Relaxed structures: P63/m PrBr3(10-11) on Pm-3m BaSnO3(100)

1 cell of PrBr3(10-11) on 4 of BaSnO3(100), with [1-210] along [010]; the film is strained by +3.9% and +0.8% in the plane and −1.7% along its normal. The learned potential PET-MAD placed the film on the substrate, for up to three pairs of terminations. DFT then relaxed up to 6 Å on each side of the interface, with the rest of the substrate held and the rest of the film rigid, and the same atoms of each slab alone.

The interface (20 Ba, 30 Br, 60 O, 10 Pr and 20 Sn atoms), relaxed in r2SCAN+rVV10:
140
Lattice="-8.2465 0 0 -4.1233 -8.2465 0 0 0 53.76" pbc="T T F"
O -10.311 -6.186 7.354
O -6.188 -6.186 7.354
O -6.188 -2.063 7.354
O -2.065 -2.063 7.354
Ba -8.245 -4.125 7.478
Ba -4.122 -4.125 7.478
Ba -8.245 -0.001 7.478
Ba -4.122 -0.001 7.478
Sn -10.309 -6.187 9.393
O -8.246 -6.187 9.414
Sn -6.186 -6.187 9.393
O -4.123 -6.187 9.414
O -10.308 -4.125 9.414
O -6.184 -4.125 9.414
O -8.246 -2.063 9.414
Sn -6.186 -2.064 9.393
O -4.123 -2.063 9.414
Sn -2.063 -2.064 9.393
O -6.184 -0.002 9.414
O -2.061 -0.002 9.414
O -10.309 -6.184 11.463
O -6.186 -6.184 11.463
Ba -8.249 -4.126 11.492
Ba -4.126 -4.126 11.492
O -6.186 -2.061 11.463
O -2.063 -2.061 11.463
Ba -4.126 -0.003 11.492
Ba -0.003 -0.003 11.492
Sn -10.308 -6.185 13.527
O -8.246 -6.185 13.527
Sn -6.185 -6.185 13.527
O -4.123 -6.185 13.527
O -6.185 -4.123 13.527
O -2.062 -4.123 13.527
O -8.246 -2.062 13.527
Sn -6.185 -2.062 13.527
O -4.123 -2.062 13.527
Sn -2.062 -2.062 13.527
O -6.185 0 13.527
O -2.062 0 13.527
O -10.308 -6.185 15.588
O -6.185 -6.185 15.588
Ba -8.247 -4.123 15.588
Ba -4.123 -4.123 15.588
O -6.185 -2.062 15.588
O -2.062 -2.062 15.588
Ba -4.123 0 15.588
Ba 0 0 15.588
Sn -10.308 -6.185 17.65
O -8.246 -6.185 17.65
Sn -6.185 -6.185 17.65
O -4.123 -6.185 17.65
O -6.185 -4.123 17.65
O -2.062 -4.123 17.65
O -8.246 -2.062 17.65
Sn -6.185 -2.062 17.65
O -4.123 -2.062 17.65
Sn -2.062 -2.062 17.65
O -6.185 0 17.65
O -2.062 0 17.65
O -10.308 -6.185 19.712
O -6.185 -6.185 19.712
Ba -8.247 -4.123 19.712
Ba -4.123 -4.123 19.712
O -6.185 -2.062 19.712
O -2.062 -2.062 19.712
Ba -4.123 0 19.712
Ba 0 0 19.712
O -8.253 -6.199 21.719
O -6.178 -4.112 21.744
O -2.068 -4.128 21.747
O -10.317 -8.239 21.782
Sn -10.305 -6.18 21.774
Sn -6.189 -6.182 21.763
O -4.119 -6.195 21.779
O -8.253 -2.072 21.768
Sn -6.184 -2.059 21.76
Sn -2.065 -2.077 21.783
O -4.118 -2.046 21.759
O -2.056 -0.016 21.824
Ba -8.256 -8.217 23.835
O -6.267 -6.093 23.781
Ba -8.227 -4.146 23.837
Ba -4.144 -4.138 23.826
O -6.172 -2.049 23.814
Ba -8.246 -0.001 23.809
O -10.222 -6.103 23.872
O -2.08 -2.23 23.895
O -4.114 -6.216 25.508
O -6.209 -8.154 25.614
O -8.257 -6.183 25.815
Sn -6.174 -6.146 25.839
O -6.163 -4.105 25.839
O -8.301 -2.174 25.789
Sn -6.191 -2.116 25.83
Sn -10.327 -6.354 25.929
O -4.075 -2.17 25.856
Sn -2.065 -1.835 25.915
O -6.19 -0.117 25.943
O -10.572 -4.924 27.26
Br -5.218 -6.544 28.358
Br -1.95 -1.786 28.55
Pr -2.807 -4.659 29.358
Br -8.078 -4.864 29.464
Br -10.387 -7.519 30.225
Pr -7.249 -7.534 30.367
Br -4.293 -2.121 31.019
Br -5.199 -5.613 31.591
Br -0.957 -0.898 31.846
Br -10.102 -4.412 32.36
Br -8.122 -7.303 33.156
Pr -11.373 -7.038 33.217
Pr -3.092 -1.911 33.858
Br -6.351 -1.647 34.016
Br -4.381 -4.574 34.777
Br -5.278 -8.033 35.203
Br -9.183 -3.353 35.538
Br -10.08 -6.813 35.962
Br -3.984 -1.491 36.728
Pr -7.246 -1.228 36.885
Pr -3.092 -4.341 37.523
Br -6.351 -4.077 37.681
Br -4.381 -7.005 38.443
Br -1.155 -2.217 38.868
Br -9.183 -5.783 39.203
Br -5.957 -0.996 39.628
Br -3.984 -3.921 40.394
Pr -7.246 -3.658 40.55
Pr -11.335 -6.742 41.217
Br -6.346 -6.48 41.402
Br -8.533 -1.161 42.113
Br -9.332 -4.662 42.649
Br -9.162 -8.227 42.862
Br -5.941 -3.431 43.304
Br -3.988 -6.344 44.109
Pr -7.253 -6.235 44.349
Pr -7.246 -1.061 44.807
Br -1.842 -0.496 45.636
Br -7.711 -3.842 46.2
Br -9.404 -7.581 46.288

The strained slab of P63/m PrBr3(10-11) alone (30 Br and 10 Pr atoms), relaxed in r2SCAN+rVV10:
40
Lattice="-8.2465 0 0 -4.1233 -8.2465 0 0 0 32" pbc="T T F"
Br -5.066 -6.307 7.019
Br -2.6 -1.857 7.134
Br -8.52 -5.163 7.754
Pr -3.126 -4.629 8.478
Pr -7.239 -7.705 8.928
Br -10.514 -7.595 9.161
Br -4.445 -2.262 9.96
Br -5.33 -5.698 10.406
Br -1.04 -1.003 10.601
Br -10.1 -4.505 11.146
Br -8.139 -7.415 11.827
Pr -11.417 -7.152 12.016
Pr -3.128 -1.968 12.66
Br -6.386 -1.704 12.819
Br -4.417 -4.632 13.58
Br -5.314 -8.091 14.005
Br -9.219 -3.41 14.34
Br -10.116 -6.87 14.765
Br -4.02 -1.548 15.531
Pr -7.281 -1.285 15.687
Pr -3.128 -4.399 16.326
Br -6.386 -4.134 16.484
Br -4.417 -7.062 17.246
Br -1.191 -2.274 17.671
Br -9.219 -5.84 18.006
Br -5.993 -1.054 18.431
Br -4.02 -3.978 19.197
Pr -7.282 -3.715 19.353
Pr -11.37 -6.799 20.02
Br -6.381 -6.537 20.205
Br -8.569 -1.218 20.916
Br -9.368 -4.719 21.452
Br -5.075 -0.037 21.664
Br -5.976 -3.488 22.107
Br -4.024 -6.401 22.911
Pr -7.289 -6.292 23.152
Pr -7.282 -1.118 23.61
Br -1.877 -0.553 24.439
Br -7.747 -3.9 25.003
Br -9.44 -7.638 25.09

The interface (20 Ba, 30 Br, 60 O, 10 Pr and 20 Sn atoms), relaxed in r2SCAN+rVV10:
140
Lattice="-8.2465 0 0 -4.1233 -8.2465 0 0 0 53.76" pbc="T T F"
Sn -10.31 -6.186 7.122
O -8.248 -6.188 7.103
Sn -6.187 -6.186 7.122
O -4.124 -6.188 7.103
O -10.306 -4.125 7.103
O -6.182 -4.125 7.103
O -8.248 -2.064 7.103
Sn -6.187 -2.063 7.122
O -4.124 -2.064 7.103
Sn -2.063 -2.063 7.122
O -6.182 -0.002 7.103
O -2.059 -0.002 7.103
O -10.308 -6.186 9.148
O -6.185 -6.186 9.148
Ba -8.248 -4.127 9.095
Ba -4.125 -4.127 9.095
O -6.185 -2.063 9.148
O -2.062 -2.063 9.148
Ba -4.125 -0.003 9.095
Ba -0.002 -0.003 9.095
Sn -10.307 -6.187 11.21
O -8.246 -6.185 11.204
Sn -6.184 -6.187 11.21
O -4.122 -6.185 11.204
O -10.306 -4.125 11.205
O -6.183 -4.125 11.205
O -8.246 -2.062 11.204
Sn -6.184 -2.063 11.21
O -4.122 -2.062 11.204
Sn -2.061 -2.063 11.21
O -6.183 -0.002 11.205
O -2.059 -0.002 11.205
O -10.308 -6.185 13.265
O -6.185 -6.185 13.265
Ba -8.247 -4.123 13.265
Ba -4.123 -4.123 13.265
O -6.185 -2.062 13.265
O -2.062 -2.062 13.265
Ba -4.123 0 13.265
Ba 0 0 13.265
Sn -10.308 -6.185 15.326
O -8.246 -6.185 15.326
Sn -6.185 -6.185 15.326
O -4.123 -6.185 15.326
O -6.185 -4.123 15.326
O -2.062 -4.123 15.326
O -8.246 -2.062 15.326
Sn -6.185 -2.062 15.326
O -4.123 -2.062 15.326
Sn -2.062 -2.062 15.326
O -6.185 0 15.326
O -2.062 0 15.326
O -10.308 -6.185 17.388
O -6.185 -6.185 17.388
Ba -8.247 -4.123 17.388
Ba -4.123 -4.123 17.388
O -6.185 -2.062 17.388
O -2.062 -2.062 17.388
Ba -4.123 0 17.388
Ba 0 0 17.388
Sn -10.308 -6.185 19.45
O -8.246 -6.185 19.45
Sn -6.185 -6.185 19.45
O -4.123 -6.185 19.45
O -6.185 -4.123 19.45
O -2.062 -4.123 19.45
O -8.246 -2.062 19.45
Sn -6.185 -2.062 19.45
O -4.123 -2.062 19.45
Sn -2.062 -2.062 19.45
O -6.185 0 19.45
O -2.062 0 19.45
O -10.315 -6.18 21.506
O -6.179 -6.2 21.509
Ba -8.249 -4.121 21.493
Ba -4.121 -4.122 21.484
O -6.193 -2.058 21.508
O -2.055 -2.054 21.513
Ba -4.122 -0.002 21.491
Ba -0.003 0 21.495
O -10.313 -8.244 23.544
O -8.246 -6.193 23.537
O -10.301 -4.122 23.548
O -6.191 -4.118 23.532
O -4.118 -2.049 23.545
Sn -10.304 -6.187 23.584
Sn -6.19 -6.187 23.586
O -4.125 -6.189 23.56
O -8.255 -2.057 23.587
Sn -6.188 -2.053 23.584
Sn -2.061 -2.063 23.605
O -2.056 -0.007 23.6
Ba -4.138 -4.123 25.422
Ba -12.354 -8.23 25.533
Ba -8.255 -8.237 25.507
Ba -8.228 -4.124 25.507
O -10.287 -6.201 25.616
O -6.212 -6.157 25.618
O -6.174 -2.047 25.612
O -2.085 -2.1 25.673
Br -6.117 -8.187 28.581
Br -4.459 -4.594 28.632
Br -7.902 -3.241 29.103
Pr -2.502 -2.7 29.85
Pr -6.662 -5.778 30.403
Br -9.869 -5.652 30.602
Br -3.832 -0.321 31.384
Br -4.724 -3.721 31.867
Br -4.546 -7.29 32.032
Br -9.481 -2.541 32.527
Br -7.524 -5.445 33.287
Pr -10.809 -5.169 33.448
Pr -6.636 -8.236 34.082
Br -9.895 -7.972 34.24
Br -3.802 -2.653 35.001
Br -4.699 -6.112 35.427
Br -8.604 -1.431 35.761
Br -9.501 -4.891 36.187
Br -7.528 -7.815 36.952
Pr -10.79 -7.553 37.109
Pr -2.513 -2.42 37.747
Br -5.771 -2.155 37.906
Br -3.802 -5.083 38.667
Br -0.576 -0.295 39.092
Br -8.604 -3.861 39.427
Br -9.501 -7.321 39.852
Br -3.405 -1.999 40.618
Pr -6.667 -1.736 40.775
Pr -2.509 -4.82 41.441
Br -5.767 -4.558 41.626
Br -3.83 -7.485 42.337
Br -8.753 -2.74 42.873
Br -8.583 -6.305 43.086
Br -5.361 -1.509 43.529
Br -3.409 -4.422 44.333
Pr -6.674 -4.313 44.573
Pr -10.79 -7.385 45.031
Br -5.386 -6.821 45.861
Br -7.132 -1.921 46.425
Br -8.825 -5.659 46.512
